Relaxed structures from a DFT study of interstitial O near the interface of amorphous HfO2 on amorphous InGaZn4O7

They can include metastable forms and reference structures, such as a clean host or a free molecule. Learned potentials proposed many of the starting structures, and made any amorphous part.

A periodic cell (Ga22Hf80In22O315Zn88, charge -1, net moment 1 μB), relaxed in HSE06:
527
Lattice="11 11 0 -11 11 0 0 0 26.5684" pbc="T T T"
O -6.612 8.605 0.118
O 4.391 8.61 0.112
O -0.051 18.097 0.54
O 2.949 6.473 0.646
O -0.053 7.107 0.551
O 2.947 17.466 0.64
In 1.464 2.511 0.836
In 1.453 13.498 0.842
O -4.234 8.957 0.918
O 6.774 8.956 0.9
O -1.292 9.489 0.88
O -1.286 20.477 0.884
Zn 0.15 21.777 1.044
Zn -3.652 7.093 1.116
Zn 0.152 10.782 1.054
Zn -3.659 18.087 1.102
O -4.832 5.535 1.311
O -4.829 16.528 1.316
Zn -8.134 8.36 1.431
Zn 2.862 8.365 1.415
O -9.134 9.96 1.433
Zn -5.078 12.779 1.42
Zn 5.905 12.779 1.404
O 1.28 15.462 1.448
O 1.298 4.47 1.452
O 1.865 9.96 1.484
O -5.834 10.97 1.513
O 5.158 10.968 1.496
In -3.022 10.492 1.584
In 7.987 10.493 1.557
O -0.137 1.571 2.012
Zn 4.421 6.015 1.955
O -0.139 12.571 2.009
Zn 4.421 17.023 1.958
Zn -7.684 11.059 2.135
Zn -0.833 7.921 2.187
Zn 3.321 11.062 2.16
Zn -0.831 18.879 2.179
O -3.168 12.408 2.313
O 7.82 12.414 2.281
Zn -5.465 9.136 2.518
Zn 5.536 9.157 2.482
O -8.385 12.859 2.455
O 2.625 12.861 2.463
O -5.588 14.205 2.6
O 5.411 14.207 2.582
O -2.102 4.107 2.682
Zn -4.081 4.358 2.693
O -2.106 15.081 2.732
Zn -4.08 15.359 2.713
Ga -1.699 2.347 2.758
O -2.564 7.233 2.785
Ga -1.688 13.321 2.837
O -2.566 18.197 2.777
O -6.778 7.795 2.867
O 4.25 7.801 2.853
Zn 1.48 5.167 3.199
Zn 1.467 16.15 3.198
O 3.464 5.42 3.61
O -3.961 9.941 3.585
O 7.06 9.941 3.561
O 3.453 16.406 3.59
Zn 0.983 1.838 3.713
O 0.127 6.485 3.663
Zn 0.991 12.84 3.722
In -7.276 14.202 3.714
In 3.743 14.204 3.717
O 0.106 17.474 3.673
O -0.69 9.152 3.902
O -0.739 20.151 3.914
O -7.038 10.542 3.981
O 4.012 10.553 4.004
In -1.953 5.698 4.117
In -1.961 16.654 4.161
O 1.719 3.529 4.415
Zn 8.207 8.611 4.362
Zn -5.255 11.231 4.379
Zn 5.801 11.22 4.391
O 1.747 14.525 4.425
O -1.04 1.864 4.492
Zn -2.758 8.712 4.498
O -0.938 12.842 4.53
O -3.904 4.866 4.613
Ga 3.678 7.054 4.57
O 2.226 8.32 4.609
O -3.946 15.892 4.63
Ga 3.599 18.024 4.59
O 2.172 19.331 4.57
Zn -0.826 10.919 4.73
Zn 10.14 10.923 4.715
Ga 0.433 7.929 4.767
Ga 0.388 18.926 4.781
O -6.071 13.054 5.032
O 5.021 13.072 5.033
O -9.722 11.299 5.096
O 1.324 11.275 5.105
Ga -8.275 10.01 5.159
Ga 2.769 10.011 5.176
Zn -4.664 14.331 5.449
Zn 6.366 14.364 5.491
O -2.72 7.163 5.671
O -5.972 7.348 5.694
O 5.077 7.38 5.709
O -2.681 18.187 5.651
O -0.946 4.943 5.85
Zn 1.059 4.669 5.913
Zn 1.039 15.664 5.905
O -0.962 15.928 5.901
Zn -1.417 3.05 6.086
Zn -4.473 6.136 6.067
O -2.092 10.246 6.056
O 8.934 10.451 6.14
Zn -4.452 17.13 6.129
O -3.299 13.102 6.199
O 2.389 6.038 6.326
Zn -1.473 14.025 6.317
O 2.38 17.079 6.259
O -5.065 10.76 6.352
O 6.035 10.865 6.381
O 0.103 7.897 6.567
Ga 1.213 12.344 6.636
O 0.093 18.932 6.589
Ga 1.218 1.332 6.658
O 7.779 13.433 6.739
Zn -5.686 8.931 6.751
Zn 5.384 8.988 6.757
Ga -3.343 11.359 6.826
Zn -6.281 12.322 6.795
Zn 4.687 12.314 6.77
O 0.481 2.972 6.926
O -7.756 9.463 6.883
O 3.337 9.499 6.889
Ga 7.704 11.526 6.948
O 0.544 13.996 6.949
O -5.594 15.46 6.936
O 5.374 15.517 6.894
In -1.526 6.544 7.311
In -1.528 17.561 7.333
Zn -0.763 9.539 7.36
O -8.117 12.113 7.413
O 2.875 12.117 7.406
Zn -0.801 20.569 7.366
Zn 3.748 5.264 7.502
Zn 3.713 16.306 7.482
Zn 2.006 18.673 7.543
Zn 1.999 7.614 7.567
O 0.175 0.269 7.741
O 0.111 11.305 7.694
O -3.341 5.508 8.004
O -3.406 16.671 7.974
O -2.399 13.83 8.158
O -4.669 8.291 8.35
O 6.347 8.408 8.383
In 6.599 14.664 8.42
Ga 2.686 10.447 8.463
Ga -8.33 10.456 8.479
O -5.716 13.035 8.53
O 5.251 13.036 8.508
In -4.336 14.689 8.489
O -3.348 11.153 8.65
Zn 0.674 3.887 8.717
O -0.304 5.564 8.728
O -1.592 8.369 8.736
Zn 0.664 14.908 8.726
O 1.461 9.085 8.818
O 7.719 11.292 8.759
O -0.315 16.584 8.764
O -1.596 19.414 8.76
O 2.634 4.142 8.924
O 3.513 6.9 8.871
O 2.642 15.165 8.9
O 3.502 17.899 8.859
O 1.495 20.072 8.89
Zn -7.628 13.356 9.217
Zn 3.319 13.36 9.206
Ga 0.277 11.938 9.428
Ga 0.278 0.926 9.464
Zn -6.364 8.359 9.481
Zn 4.647 8.363 9.474
In -4.261 6.462 9.598
O -6.784 10.26 9.593
O 4.218 10.259 9.594
Zn -5.201 11.497 9.564
Zn 5.774 11.531 9.583
In -4.254 17.493 9.646
O -0.281 2.598 9.821
In -3.285 9.325 9.771
In 7.721 9.37 9.806
O 2.075 11.748 9.818
O -8.923 11.782 9.843
O -0.124 13.612 9.924
O 5.359 15.913 10.036
O -5.63 15.93 10.059
Zn -2.696 12.448 10.229
In -0.081 8.958 10.267
O -0.887 10.899 10.342
In -0.07 19.939 10.284
Ga -0.722 5.934 10.448
O 10.142 10.883 10.401
Zn 8.266 12.381 10.445
O 7.373 14.144 10.41
In 3.333 5.512 10.463
In 3.314 16.514 10.451
Ga -0.718 16.919 10.494
O -3.677 14.149 10.554
O -2.568 6.136 10.871
O -4.916 8.005 10.86
O 6.086 8.025 10.879
O -2.562 17.136 10.906
O 0.51 7.152 11.055
O -3.995 11.019 11.057
O 6.915 11.012 11.094
O -6.954 13.134 11.083
O 4.048 13.126 11.053
O 0.511 18.141 11.101
Zn -5.435 14.357 11.416
Zn 5.568 14.365 11.354
O -2.053 8.874 11.466
In -7.654 11.028 11.537
In 3.381 11.019 11.509
O -2.066 19.891 11.499
Zn -2.581 4.298 11.645
O -0.58 4.586 11.717
Zn -2.57 15.286 11.68
Zn -0.23 2.662 11.776
O -0.572 15.57 11.766
O 1.643 9.836 11.904
Zn -0.203 13.632 11.861
O -9.378 9.854 11.958
O 2.292 4.67 12.101
O 3.726 6.954 12.051
Zn 2.069 7.97 12.096
O 2.308 15.613 12.091
O 3.718 17.947 12.056
Zn 2.063 18.999 12.15
Zn 9.439 10.642 12.245
Zn -1.68 10.671 12.178
O -1.911 12.648 12.258
O 9.092 12.628 12.297
Zn 2.723 2.732 12.41
Zn -2.701 7.4 12.528
Zn 2.752 13.678 12.465
Ga -5.823 7.99 12.564
Ga 5.166 7.996 12.569
O -6.254 9.786 12.551
O 4.724 9.78 12.577
Zn -2.709 18.415 12.557
Zn -4.605 10.829 12.894
Zn 6.38 10.816 12.946
O 1.015 1.881 12.994
Zn 0.533 5.529 13.075
O 1.014 12.816 13.148
Zn 0.571 16.506 13.082
O 5.162 15.042 13.156
O -5.874 15.066 13.201
O -4.458 7.06 13.427
O 6.517 7.072 13.449
O -7.287 11.965 13.488
O 3.754 11.98 13.455
O -2.815 4.136 13.573
Zn 1.027 10.828 13.559
O -2.816 15.137 13.608
Zn 3.513 16.15 13.593
Zn 3.468 5.155 13.656
O 1.393 7.235 13.742
Zn -9.938 10.91 13.7
O -0.809 10.035 13.822
O 6.562 12.646 13.786
O -4.485 12.655 13.751
Ga -2.752 13.292 13.813
O 1.392 18.183 13.768
O -1.434 6.692 13.864
Ga 8.286 13.307 13.865
O -1.459 17.701 13.896
O -0.789 21.015 13.89
Zn -4.512 5.108 14.015
Zn -4.518 16.119 14.005
Zn -0.28 8.185 14.323
O -3.823 9.642 14.276
O 7.176 9.624 14.29
Zn -0.26 19.16 14.337
O 2.947 3.246 14.41
O 2.988 14.229 14.435
O -0.058 4.328 14.645
Zn -6.902 10.314 14.619
Zn 4.042 10.338 14.635
O -6.47 8.284 14.712
O 4.469 8.317 14.733
Hf -6.202 13.274 14.684
Hf 4.841 13.285 14.687
O -0.036 15.342 14.682
O -8.809 9.789 14.912
Hf 1.13 2.74 15.002
O 2.081 9.97 14.998
O -1.76 12.532 15.15
Hf 1.154 13.797 15.08
O 9.313 12.566 15.192
Hf -1.71 5.311 15.36
Hf 2.541 7.8 15.406
Hf -2.244 10.377 15.365
Hf 8.747 10.358 15.386
Hf -1.731 16.299 15.36
O 3.157 16.844 15.381
Hf 2.579 18.785 15.401
O 3.071 5.852 15.462
Hf -4.48 7.897 15.515
Hf 6.51 7.891 15.533
O -3.716 5.95 15.63
O -10.031 11.91 15.625
O -3.735 16.934 15.632
O -6.193 11.739 16.034
O 4.773 11.755 16.035
O -5.909 14.823 16.036
O 5.191 14.84 16
O 0.624 7.911 16.127
O -2.517 8.384 16.097
O -2.533 19.379 16.12
O -2.773 3.808 16.248
O 0.781 12.259 16.197
O 0.65 18.968 16.154
O -2.795 14.801 16.257
O -0.708 10.018 16.573
O -3.418 11.447 16.619
O 7.544 11.498 16.554
O -0.747 21.019 16.627
O 1.838 3.365 16.817
O 1.94 14.506 16.844
Hf -9.691 10.317 16.879
O -5.657 6.562 17.009
O 5.369 6.596 17.007
O -5.115 9.113 17.019
O 5.871 9.138 17.005
Hf 1.312 10.383 16.98
Hf 3.387 4.692 17.134
Hf 3.493 15.778 17.086
O -1.185 17.055 17.144
O -1.186 6.061 17.15
O -8.097 8.796 17.189
O 2.888 8.803 17.185
Hf -2.222 13.097 17.215
Hf 8.749 13.101 17.229
Hf -4.366 4.735 17.39
Hf -0.9 8.075 17.445
Hf -4.402 15.716 17.38
Hf -0.888 19.058 17.475
Hf -5.136 11.095 17.693
Hf 5.853 11.102 17.677
O -0.733 14.513 18.036
O -0.743 3.537 18.072
O -9.047 11.731 18.09
Hf -6.523 7.956 18.186
Hf 4.471 7.95 18.178
O -0.845 1.052 18.299
O 2.095 11.671 18.26
O -0.874 12.016 18.348
O -3.747 13.828 18.316
O 7.255 13.877 18.328
O 2.997 17.27 18.348
O 2.991 6.258 18.362
Hf 0.97 13.287 18.391
Hf 0.912 2.33 18.523
O -6.118 15.272 18.498
O 4.91 15.267 18.491
O 0.355 9.39 18.63
O 0.335 20.415 18.645
O -3.328 16.804 18.744
O -3.314 5.842 18.762
O -2.233 8.667 18.928
O -2.245 19.671 18.922
O -6.28 9.9 18.964
O 4.736 9.894 18.963
O 7.492 11.293 19.013
O -3.555 11.25 19.086
O 2.317 3.816 19.223
Hf -1.435 5.126 19.206
O -5.915 12.497 19.224
O 5.102 12.499 19.215
Hf -1.449 16.091 19.176
O 2.297 14.784 19.279
O 0.312 17.878 19.329
O 0.305 6.857 19.361
Hf -1.675 10.617 19.601
Hf 9.356 10.616 19.572
O -5.37 7.441 19.831
O 5.623 7.438 19.832
Hf 1.843 5.674 20.116
Hf -6.819 14.228 20.088
Hf 4.166 14.227 20.071
Hf 1.839 16.665 20.093
Hf -3.34 7.688 20.297
Hf 7.658 7.688 20.292
Hf -3.806 12.982 20.343
Hf 7.194 12.99 20.322
O -2.355 3.643 20.381
Hf 1.052 8.752 20.384
O -2.343 14.615 20.358
Hf 1.058 19.762 20.376
O 0.621 1.999 20.518
O 0.632 12.98 20.459
O -8.613 10.31 20.583
O 2.399 10.271 20.612
Hf -6.655 10.969 20.568
Hf 4.345 10.968 20.556
O -0.061 4.672 20.741
O 2.728 7.558 20.682
O -0.063 15.683 20.712
O 2.733 18.572 20.663
O 8.976 12.128 20.842
O -2.02 6.403 20.943
O -2.035 12.119 20.884
O -2.023 17.394 20.917
O -0.139 10.319 21.053
O -5.111 14.429 21.101
O 5.88 14.409 21.107
O -0.135 21.336 21.053
O 3.559 4.976 21.213
O -7.679 12.667 21.18
O 3.334 12.658 21.182
O 3.581 16.013 21.188
O -2.663 9.503 21.306
O 8.346 9.514 21.284
O 6.153 11.511 21.425
O -4.869 11.521 21.46
Hf -0.946 13.726 21.519
Hf -0.997 2.739 21.569
Hf -6.317 7.364 21.667
Hf 4.688 7.379 21.677
Hf -9.429 11.718 21.845
Hf 1.571 11.719 21.807
O -6.293 9.429 21.889
O 4.718 9.438 21.888
O -0.051 7.964 22.072
O -0.053 18.973 22.058
O -4.299 7.969 22.162
O 6.713 7.975 22.154
O 1.393 5.913 22.333
O 1.393 16.92 22.307
Hf -0.793 5.891 22.483
Hf -0.79 16.881 22.453
O -5.259 5.874 22.647
O 5.738 5.887 22.65
Hf -4.416 10.025 22.72
Hf 6.598 10.03 22.704
O -3.209 13.515 22.67
O 7.84 13.525 22.659
O -0.17 1.147 22.946
Hf -1.117 9.844 22.859
O -0.157 12.163 22.915
Hf -1.108 20.853 22.855
O 1.715 3.22 22.954
O -9.412 9.718 23.014
O 1.587 9.711 23.021
O 1.736 14.252 22.95
Hf -4.477 15.061 22.979
Hf 6.529 15.058 22.965
Hf 2.931 4.645 23.15
Hf 2.956 15.676 23.131
O -0.71 3.934 23.2
O -0.707 14.928 23.159
O -2.731 5.479 23.441
O 3.569 7.288 23.371
O -2.728 16.48 23.43
O 3.564 18.263 23.36
Hf 1.536 18.697 23.444
Hf 1.539 7.696 23.459
O -2.723 10.865 23.566
O 8.283 10.876 23.554
O -6.391 14.469 23.633
O 4.613 14.475 23.627
O -2.16 8.246 23.785
O -8.634 11.968 23.784
O 2.345 11.983 23.771
O -2.163 19.26 23.783
Hf -3.897 7.068 24.098
Hf -3.891 18.071 24.093
O -5.278 11.579 24.246
O 5.727 11.587 24.226
Hf 0.523 2.456 24.492
O -0.04 6.714 24.483
O -4.939 8.884 24.502
O 6.064 8.886 24.49
Hf 0.537 13.458 24.469
O -0.038 17.718 24.464
Hf -3.252 12.496 24.642
Hf 7.745 12.495 24.64
O -0.243 9.674 24.757
Hf 4.044 12.874 24.843
O -0.234 20.673 24.758
Zn -1.874 4.127 24.893
O 2.457 5.669 24.856
Hf -6.942 12.866 24.86
Zn -1.865 15.123 24.866
O 2.458 16.662 24.85
Hf -9.167 10.42 25.009
Hf 1.825 10.424 24.993
O -3.824 14.57 24.968
O 7.17 14.563 24.958
O -1.472 2.094 25.104
O -1.462 13.091 25.074
O -5.41 6.111 25.252
O 5.597 6.113 25.256
O 2.136 8.402 25.279
O 2.144 19.399 25.262
Hf -7.1 7.151 25.465
Hf 3.906 7.151 25.463
O 2.388 2.899 25.579
O 2.387 13.891 25.589
Hf -1.149 19.084 25.639
O -0.02 4.1 25.734
Hf -1.155 8.091 25.651
O 3.66 11.012 25.734
O -0.018 15.102 25.704
O -7.34 11.016 25.763
O -2.815 6.994 25.911
O -2.81 17.991 25.904
O 0.808 0.882 26.043
Hf 5.556 10.176 26.047
O 0.808 11.875 26.039
Hf -5.44 10.174 26.07
O -3.718 11.384 26.32
O 7.281 11.376 26.304
Zn -5.092 15.39 26.263
Zn 5.897 15.391 26.254
Hf 1.084 5.639 26.392
O -5.898 13.594 26.377
O 5.1 13.591 26.361
Hf 1.087 16.626 26.384
